Relaxed surfaces of PtSi2 (Cmce)

Miller indices refer to the conventional cell with roughly a = 11.1 Å, b = 5.8 Å, c = 5.8 Å. A slab's termination, or an adsorbate's site, needn't be the most stable one. Unless it was free, the lattice is the bulk crystal's, which may come from another functional.

A (111) slab (8 Pt and 16 Si atoms), relaxed in RPBE:
24
Lattice="6.3609 0 0 2.6773 7.8044 0 0 0 21.9769" pbc="T T F"
Si 3.527 7.227 6.99
Si 5.717 6.691 8.015
Si 2.217 5.619 8.131
Si 4.557 2.78 8.265
Pt 4.951 0.348 8.645
Pt 6.405 4.413 8.701
Pt 2.573 3.516 9.625
Pt 3.8 7.427 9.673
Si 6.724 2.072 9.828
Si 3.067 1.106 9.976
Si 4.464 5.057 9.992
Si 7.358 4.941 11.013
Si 8.041 7.222 10.964
Si 3.293 3.253 12.001
Si 4.574 7.106 11.985
Si 5.998 2.286 12.149
Pt 5.238 4.736 12.304
Pt 3.788 0.842 12.352
Pt 1.41 4.011 13.331
Pt 8.994 7.75 13.276
Si 1.804 1.579 13.712
Si 6.821 6.544 13.846
Si 3.321 5.472 13.962
Si 5.511 4.937 14.987
